Relaxed structures: P-3m1 PtTe2(0001) on I4/mcm Ta5Ge3(110)

8 cells of PtTe2(0001) on 3 of Ta5Ge3(110), with [1-540] along [1-13]; the film is strained by +1.8% and −4.6% in the plane and +2.9% along its normal. The learned potential PET-MAD placed the film on the substrate, for up to three pairs of terminations. DFT then relaxed up to 6 Å on each side of the interface, with the rest of the substrate held and the rest of the film rigid, and the same atoms of each slab alone.

The interface (36 Ge, 24 Pt, 60 Ta and 48 Te atoms), relaxed in r2SCAN+rVV10:
168
Lattice="7.713 7.1263 0 -7.713 7.1263 0 0 0 43.2" pbc="T T F"
Ge -6.424 7.126 7.083
Ge -3.852 7.127 7.084
Ge -1.282 7.126 7.083
Ge 1.29 7.127 7.084
Ge 3.86 7.126 7.083
Ge 6.432 7.127 7.084
Ta 0.005 2.115 8.189
Ge -2.564 3.561 8.211
Ge 2.578 3.561 8.211
Ta -5.135 5.01 8.192
Ta 0.007 5.01 8.192
Ta 5.149 5.01 8.192
Ta -2.566 9.242 8.189
Ta 2.576 9.242 8.189
Ge 0.007 10.687 8.211
Ta -2.565 6.042 9.266
Ta 2.577 6.042 9.266
Ta -5.139 8.205 9.268
Ta 0.003 8.205 9.268
Ta 5.145 8.205 9.268
Ta 0.006 13.169 9.266
Ge -0.007 1.186 10.663
Ta -3.852 3.561 10.662
Ta -1.293 3.564 10.663
Ta 1.29 3.561 10.662
Ta 3.849 3.564 10.663
Ge -5.146 5.941 10.666
Ge -0.004 5.941 10.666
Ge 5.139 5.941 10.666
Ge -2.578 8.312 10.663
Ge 2.564 8.312 10.663
Ta -1.281 10.687 10.662
Ta 1.278 10.69 10.663
Ta -2.57 6.069 12.116
Ta 2.572 6.069 12.116
Ta -5.143 8.185 12.117
Ta -0.001 8.185 12.117
Ta 5.141 8.185 12.117
Ta 0.001 13.195 12.116
Ge -2.571 3.563 13.043
Ge 2.571 3.563 13.043
Ge 0 10.69 13.043
Ta 0 2.123 13.173
Ta -5.142 5.003 13.173
Ta 0 5.003 13.173
Ta 5.142 5.003 13.173
Ta -2.571 9.249 13.173
Ta 2.571 9.249 13.173
Ge -6.428 7.126 14.231
Ge -3.856 7.126 14.231
Ge -1.286 7.126 14.231
Ge 1.286 7.126 14.231
Ge 3.857 7.126 14.231
Ge 6.428 7.126 14.231
Ta -2.568 5.018 15.296
Ta 2.568 5.018 15.297
Ta -5.139 9.24 15.28
Ta 0 9.242 15.31
Ta 5.139 9.24 15.28
Ta 0 12.125 15.273
Ge 0 3.57 15.397
Ge -2.517 10.681 15.405
Ge 2.517 10.681 15.404
Ta 0 1.061 16.352
Ta -5.134 6.061 16.361
Ta -0.001 6.091 16.36
Ta 5.134 6.061 16.362
Ta -2.566 8.176 16.381
Ta 2.565 8.176 16.381
Ta -3.85 3.574 17.698
Ta 3.849 3.574 17.699
Ta -1.287 3.563 17.752
Ta 1.286 3.564 17.752
Ge -2.579 5.932 17.835
Ge 2.578 5.932 17.835
Ge -5.12 8.317 17.772
Ge 5.12 8.316 17.772
Ta -1.295 10.681 17.823
Ta 1.294 10.681 17.823
Ge -0.001 13.042 17.756
Ge -0.001 8.323 17.866
Ta -5.216 6.092 19.211
Ta 5.214 6.092 19.212
Ta -0.001 0.947 19.307
Ta -0.001 6.076 19.279
Ta -2.511 8.181 19.256
Ta 2.508 8.181 19.255
Ge -0.001 3.506 20.113
Ge -2.78 10.705 20.11
Ge 2.78 10.705 20.109
Ta -5.23 9.28 20.188
Ta 5.228 9.278 20.187
Ta 0.001 12.165 20.22
Ta -2.437 5.024 20.324
Ta 2.435 5.024 20.323
Ta -0.001 9.305 20.368
Te -3.961 7.122 21.56
Te 3.956 7.123 21.56
Te -0.004 6.849 21.948
Te 7.707 7.13 22.168
Te -1.812 10.662 22.637
Te 1.798 10.661 22.632
Te -2.029 3.311 22.653
Te 2.018 3.31 22.652
Pt -1.868 5.779 23.662
Pt 1.857 5.778 23.662
Pt -5.833 5.944 23.822
Pt 5.821 5.946 23.824
Pt -0.005 2.348 24.088
Pt -3.767 9.498 24.137
Pt 3.755 9.498 24.136
Pt -0.005 9.523 24.229
Te -1.901 7.996 25.139
Te 1.891 7.997 25.139
Te -3.873 4.875 25.224
Te 3.862 4.876 25.226
Te -5.726 8.162 25.242
Te 5.714 8.164 25.243
Te -0.006 4.729 25.386
Te -0.005 11.904 25.372
Te -1.934 3.426 27.894
Te 1.923 3.426 27.894
Te -3.862 6.989 27.894
Te -0.006 6.989 27.894
Te 3.851 6.989 27.894
Te -1.934 10.553 27.894
Te 1.923 10.553 27.894
Te -0.006 14.116 27.894
Pt -0.007 2.204 29.292
Pt -5.792 5.767 29.292
Pt -1.935 5.767 29.292
Pt 1.921 5.767 29.292
Pt 5.778 5.767 29.292
Pt -3.864 9.33 29.292
Pt -0.007 9.33 29.292
Pt 3.849 9.33 29.292
Te -3.862 4.542 30.693
Te -0.005 4.542 30.693
Te 3.851 4.542 30.693
Te -5.79 8.105 30.693
Te -1.933 8.105 30.693
Te 1.923 8.105 30.693
Te 5.78 8.105 30.693
Te -0.005 11.668 30.693
Te -1.934 3.197 33.395
Te 1.923 3.197 33.395
Te -3.862 6.76 33.395
Te -0.006 6.76 33.395
Te 3.851 6.76 33.395
Te -1.934 10.323 33.395
Te 1.923 10.323 33.395
Te -0.006 13.886 33.395
Pt -0.005 1.96 34.787
Pt -5.789 5.523 34.787
Pt -1.933 5.523 34.787
Pt 1.924 5.523 34.787
Pt 5.78 5.523 34.787
Pt -3.861 9.086 34.787
Pt -0.005 9.086 34.787
Pt 3.852 9.086 34.787
Te -3.86 4.281 36.205
Te -0.004 4.281 36.205
Te 3.853 4.281 36.205
Te -5.789 7.845 36.205
Te -1.932 7.845 36.205
Te 1.924 7.845 36.205
Te 5.781 7.845 36.205
Te -0.004 11.408 36.205

The strained slab of P-3m1 PtTe2(0001) alone (24 Pt and 48 Te atoms), relaxed in r2SCAN+rVV10:
72
Lattice="7.713 7.1263 0 -7.713 7.1263 0 0 0 26.88" pbc="T T F"
Te -0.007 0.044 6.57
Te -1.934 3.607 6.571
Te 1.922 3.607 6.571
Te -3.863 7.17 6.571
Te -0.006 7.17 6.57
Te 3.85 7.17 6.571
Te -1.935 10.733 6.571
Te 1.922 10.733 6.571
Pt -0.007 2.373 7.989
Pt -5.791 5.936 7.989
Pt -1.934 5.936 7.989
Pt 1.922 5.936 7.989
Pt 5.778 5.936 7.989
Pt -3.863 9.499 7.989
Pt -0.006 9.499 7.989
Pt 3.85 9.499 7.989
Te -3.863 4.702 9.354
Te -0.006 4.702 9.354
Te 3.85 4.702 9.354
Te -5.791 8.265 9.354
Te -1.935 8.265 9.354
Te 1.922 8.265 9.354
Te 5.778 8.265 9.354
Te -0.006 11.828 9.354
Te -1.935 3.373 12.045
Te 1.921 3.373 12.045
Te -3.863 6.936 12.045
Te -0.007 6.936 12.045
Te 3.85 6.936 12.045
Te -1.935 10.5 12.045
Te 1.921 10.5 12.045
Te -0.007 14.063 12.045
Pt -0.008 2.151 13.443
Pt -5.793 5.714 13.443
Pt -1.937 5.714 13.443
Pt 1.92 5.714 13.443
Pt 5.776 5.714 13.443
Pt -3.865 9.277 13.443
Pt -0.008 9.277 13.443
Pt 3.848 9.277 13.443
Te -3.863 4.489 14.844
Te -0.006 4.489 14.844
Te 3.85 4.489 14.844
Te -5.791 8.052 14.844
Te -1.935 8.052 14.844
Te 1.922 8.052 14.844
Te 5.778 8.052 14.844
Te -0.006 11.616 14.844
Te -1.935 3.144 17.546
Te 1.921 3.144 17.546
Te -3.863 6.707 17.546
Te -0.007 6.707 17.546
Te 3.85 6.707 17.546
Te -1.935 10.27 17.546
Te 1.921 10.27 17.546
Te -0.007 13.833 17.546
Pt -0.006 1.907 18.938
Pt -5.791 5.47 18.938
Pt -1.934 5.47 18.938
Pt 1.922 5.47 18.938
Pt 5.779 5.47 18.938
Pt -3.862 9.033 18.938
Pt -0.006 9.033 18.938
Pt 3.851 9.033 18.938
Te -3.862 4.228 20.356
Te -0.005 4.228 20.356
Te 3.851 4.228 20.356
Te -5.79 7.792 20.356
Te -1.933 7.792 20.356
Te 1.923 7.792 20.356
Te 5.779 7.792 20.356
Te -0.005 11.355 20.356

The interface (36 Ge, 24 Pt, 60 Ta and 48 Te atoms), relaxed in r2SCAN+rVV10:
168
Lattice="7.713 7.1263 0 -7.713 7.1263 0 0 0 43.2" pbc="T T F"
Ge -6.428 7.122 6.798
Ge -1.286 7.122 6.798
Ge 3.856 7.122 6.798
Ta 0.009 2.112 7.821
Ge -2.561 3.562 7.776
Ge 2.581 3.562 7.776
Ta -5.141 5.012 7.826
Ta 0.001 5.012 7.826
Ta 5.143 5.012 7.826
Ta -2.562 9.238 7.821
Ta 2.58 9.238 7.821
Ge 0.01 10.688 7.776
Ta -2.659 6.075 8.82
Ta 2.482 6.075 8.82
Ta -5.041 8.175 8.822
Ta 0.101 8.175 8.822
Ta 5.243 8.175 8.822
Ta -0.088 13.202 8.82
Ta -3.852 3.572 10.221
Ta -1.287 3.551 10.228
Ta 1.29 3.572 10.221
Ta -3.858 10.678 10.228
Ta -1.281 10.698 10.221
Ta 1.284 10.678 10.228
Ge 0.025 1.183 10.266
Ge -5.172 5.943 10.268
Ge -0.03 5.943 10.268
Ge 5.112 5.943 10.268
Ge -2.546 8.309 10.266
Ge 2.596 8.309 10.266
Ta -2.573 6.062 11.682
Ta 2.569 6.062 11.682
Ta -5.138 8.191 11.681
Ta 0.004 8.191 11.681
Ta 5.146 8.191 11.681
Ta -0.003 13.188 11.682
Ge -2.571 3.563 12.62
Ge 2.571 3.563 12.62
Ge 0 10.69 12.62
Ta 0 2.123 12.75
Ta -5.142 5.003 12.75
Ta 0 5.003 12.75
Ta 5.142 5.003 12.75
Ta -2.571 9.249 12.75
Ta 2.571 9.249 12.75
Ge -6.428 7.126 13.808
Ge -3.856 7.126 13.808
Ge -1.286 7.126 13.808
Ge 1.286 7.126 13.808
Ge 3.857 7.126 13.808
Ge 6.428 7.126 13.808
Ta -2.571 5.003 14.866
Ta 2.571 5.003 14.866
Ta -5.142 9.249 14.866
Ta 0 9.249 14.866
Ta 5.142 9.249 14.866
Ta 0 12.13 14.866
Ge 0 3.563 14.996
Ge -2.571 10.69 14.996
Ge 2.571 10.689 14.996
Ta 0.016 1.046 15.943
Ta -5.158 6.082 15.938
Ta 0 6.073 15.93
Ta -2.566 8.178 15.947
Ta 2.582 8.175 15.939
Ta 5.14 6.084 15.956
Ta 1.291 3.552 17.34
Ta 3.858 10.661 17.348
Ta -1.271 3.586 17.351
Ta 3.872 3.597 17.367
Ge -2.628 5.923 17.379
Ge 2.528 5.927 17.385
Ge -5.068 8.348 17.391
Ge 0.042 8.33 17.378
Ge 5.225 8.343 17.407
Ta -1.289 10.673 17.368
Ta 1.294 10.708 17.352
Ge -0.067 13.036 17.409
Ta 0.168 1.078 18.744
Ta -5.258 6.077 18.768
Ta -0.133 6.051 18.759
Ta 5.028 6.086 18.797
Ta -2.465 8.197 18.795
Ta 2.701 8.183 18.793
Ge 0.023 3.562 19.787
Ta -2.544 4.994 19.842
Ta 0.004 9.288 19.848
Ge -2.567 10.717 19.827
Ge 2.595 10.695 19.783
Ta 2.517 5.034 19.871
Ta 5.107 9.249 19.906
Ta -5.074 9.278 19.887
Ta 0.109 12.158 19.915
Ge -3.885 7.063 20.724
Ge 6.5 7.145 20.717
Ge 1.233 7.176 20.663
Te -2.069 5.409 22.589
Te 3.854 9.01 22.599
Te -0.174 9.13 22.643
Te 1.619 12.612 22.577
Te -0.25 1.878 22.75
Te 1.879 5.33 22.729
Te -4.18 9.103 22.73
Te 5.554 5.441 22.894
Pt -4.025 4.214 23.988
Pt -2.115 7.786 24.007
Pt 1.776 7.786 24.021
Pt -0.179 4.213 24.132
Pt -6.026 7.774 24.153
Pt -0.176 11.379 24.202
Pt 5.593 7.799 24.27
Pt 3.666 4.206 24.362
Te -4.024 6.518 25.407
Te -0.183 6.609 25.421
Te 1.802 10.116 25.419
Te -2.131 3.064 25.482
Te 1.687 2.941 25.597
Te 3.614 6.606 25.6
Te -2.069 10.041 25.565
Te -0.168 13.678 25.601
Te -0.186 1.681 28.146
Te -2.115 5.244 28.146
Te 1.742 5.244 28.146
Te 5.598 5.244 28.146
Te -4.043 8.807 28.146
Te -0.186 8.807 28.146
Te 3.67 8.807 28.146
Te 1.742 12.37 28.146
Pt -4.045 4.022 29.544
Pt -0.188 4.022 29.544
Pt 3.668 4.022 29.544
Pt -5.973 7.585 29.544
Pt -2.116 7.585 29.544
Pt 1.74 7.585 29.544
Pt 5.597 7.585 29.544
Pt -0.188 11.148 29.544
Te -2.114 2.797 30.945
Te 1.742 2.797 30.945
Te -4.043 6.36 30.945
Te -0.186 6.36 30.945
Te 3.671 6.36 30.945
Te -2.114 9.923 30.945
Te 1.742 9.923 30.945
Te -0.186 13.486 30.945
Te -0.187 1.451 33.648
Te -2.115 5.014 33.648
Te 1.742 5.014 33.648
Te -4.043 8.578 33.648
Te -0.187 8.578 33.648
Te 3.67 8.578 33.648
Te -2.115 12.141 33.648
Te 1.742 12.141 33.648
Pt -4.042 3.777 35.039
Pt -0.186 3.777 35.039
Pt 3.671 3.777 35.039
Pt -5.97 7.341 35.039
Pt -2.114 7.341 35.039
Pt 1.743 7.341 35.039
Pt 5.599 7.341 35.039
Pt -0.186 10.904 35.039
Te -2.113 2.536 36.457
Te 1.743 2.536 36.457
Te -4.041 6.099 36.457
Te -0.185 6.099 36.457
Te 3.672 6.099 36.457
Te -2.113 9.662 36.457
Te 1.743 9.662 36.457
Te -0.185 13.225 36.457

The interface (36 Ge, 24 Pt, 60 Ta and 48 Te atoms), relaxed in r2SCAN+rVV10:
168
Lattice="7.713 7.1263 0 -7.713 7.1263 0 0 0 43.2" pbc="T T F"
Ge -2.564 3.557 7.085
Ge 2.578 3.557 7.085
Ge 0.007 10.683 7.085
Ta -0.001 2.169 7.243
Ta -5.141 4.955 7.247
Ta 0.001 4.955 7.247
Ta 5.143 4.955 7.247
Ta -2.572 9.296 7.243
Ta 2.57 9.296 7.243
Ta -2.567 6.093 8.156
Ta 2.575 6.093 8.156
Ta -5.142 8.158 8.156
Ta 0 8.158 8.156
Ta 5.142 8.158 8.156
Ta 0.004 13.22 8.156
Ge -0.007 1.177 9.629
Ta -3.855 3.562 9.556
Ta -1.29 3.564 9.56
Ta 1.287 3.562 9.556
Ta 3.852 3.564 9.56
Ge -5.146 5.951 9.631
Ge -0.005 5.951 9.631
Ge 5.137 5.951 9.631
Ge -2.578 8.303 9.629
Ge 2.564 8.303 9.629
Ta -1.284 10.688 9.556
Ta 1.281 10.69 9.56
Ta -2.571 6.059 11.02
Ta 2.571 6.059 11.02
Ta -5.144 8.198 11.021
Ta -0.002 8.198 11.021
Ta 5.14 8.198 11.021
Ta 0 13.186 11.02
Ge -2.576 3.566 11.961
Ge 2.566 3.566 11.961
Ge -0.005 10.693 11.961
Ta 0 2.123 12.1
Ta -5.142 5.003 12.1
Ta 0 5.003 12.1
Ta 5.142 5.003 12.1
Ta -2.571 9.249 12.1
Ta 2.571 9.249 12.1
Ge -6.428 7.126 13.159
Ge -3.856 7.126 13.159
Ge -1.286 7.126 13.159
Ge 1.286 7.126 13.159
Ge 3.857 7.126 13.159
Ge 6.428 7.126 13.159
Ta -2.571 5.003 14.217
Ta 2.571 5.003 14.217
Ta -5.142 9.249 14.217
Ta 0 9.249 14.217
Ta 5.142 9.249 14.217
Ta 0 12.13 14.217
Ge 0 3.563 14.347
Ge -2.571 10.69 14.347
Ge 2.571 10.689 14.347
Ta -0.005 1.051 15.288
Ta -5.154 6.077 15.282
Ta 0.012 6.076 15.282
Ta 5.142 6.075 15.278
Ta -2.571 8.189 15.27
Ta 2.577 8.178 15.288
Ta -3.858 3.565 16.716
Ta -1.283 3.564 16.716
Ta 1.28 3.56 16.712
Ge -2.571 5.939 16.702
Ge 2.574 5.924 16.745
Ta -3.854 10.685 16.711
Ta -1.288 10.685 16.71
Ta 1.291 10.686 16.712
Ge -0.002 13.05 16.746
Ge -5.139 8.327 16.751
Ge -0.003 8.327 16.751
Ge 5.142 8.328 16.752
Ta -5.155 6.031 18.105
Ta 0.014 6.031 18.105
Ta 5.143 6.007 18.083
Ta -2.57 8.217 18.071
Ta 0.022 1.065 18.151
Ta 2.549 8.191 18.151
Ta -2.571 4.984 19.131
Ge 0.007 3.56 19.197
Ta 2.592 4.962 19.242
Ge -2.57 10.667 19.192
Ge 2.565 10.687 19.198
Ta -0.019 12.088 19.243
Ta -5.168 9.237 19.275
Ta 0.027 9.236 19.274
Ta 5.143 9.288 19.268
Ge 3.893 7.135 20.137
Ge 6.39 7.134 20.138
Ge -3.831 7.129 20.156
Ge -1.31 7.128 20.157
Ge -6.399 7.023 20.273
Ge 1.259 7.022 20.274
Te 5.148 9.327 22.241
Te 1.448 2.07 22.345
Te 3.187 5.416 22.276
Te 1.136 9.196 22.346
Te -0.602 12.542 22.276
Te -4.524 5.602 22.518
Te -0.604 5.603 22.519
Te -2.563 9.06 22.481
Pt -0.627 0.785 23.617
Pt 3.211 7.911 23.618
Pt -2.564 11.414 23.772
Pt 1.318 4.34 23.902
Pt -2.564 4.396 23.868
Pt -4.493 7.905 23.933
Pt -0.635 7.905 23.934
Pt 1.268 11.465 23.902
Te 5.149 6.709 24.998
Te -0.652 3.042 25.149
Te 3.237 10.168 25.15
Te 3.249 3.124 25.245
Te -6.524 6.698 25.202
Te 1.396 6.698 25.203
Te -0.664 10.251 25.245
Te -2.564 6.674 25.318
Te 1.293 1.791 27.853
Te -4.492 5.354 27.853
Te -0.635 5.354 27.853
Te 3.221 5.354 27.853
Te -2.564 8.917 27.853
Te 1.293 8.917 27.853
Te 5.149 8.917 27.853
Te -0.636 12.48 27.853
Pt -2.565 4.131 29.252
Pt 1.291 4.131 29.252
Pt -4.494 7.695 29.252
Pt -0.637 7.695 29.252
Pt 3.219 7.695 29.252
Pt 7.076 7.695 29.252
Pt -2.565 11.258 29.252
Pt 1.291 11.258 29.252
Te -0.635 2.907 30.652
Te -6.42 6.47 30.652
Te -2.563 6.47 30.652
Te 1.293 6.47 30.652
Te 5.15 6.47 30.652
Te -4.492 10.033 30.652
Te -0.635 10.033 30.652
Te 3.221 10.033 30.652
Te 1.293 1.561 33.355
Te -4.492 5.124 33.355
Te -0.636 5.124 33.355
Te 3.221 5.124 33.355
Te -2.564 8.688 33.355
Te 1.293 8.688 33.355
Te 5.149 8.688 33.355
Te -0.636 12.251 33.355
Pt -2.563 3.887 34.746
Pt 1.294 3.887 34.746
Pt -4.491 7.45 34.746
Pt -0.635 7.45 34.746
Pt 3.222 7.451 34.746
Pt 7.078 7.45 34.746
Pt -2.563 11.014 34.746
Pt 1.294 11.014 34.746
Te -0.634 2.646 36.164
Te -6.418 6.209 36.164
Te -2.562 6.209 36.164
Te 1.294 6.209 36.164
Te 5.151 6.209 36.164
Te -4.49 9.772 36.164
Te -0.634 9.772 36.164
Te 3.223 9.772 36.164
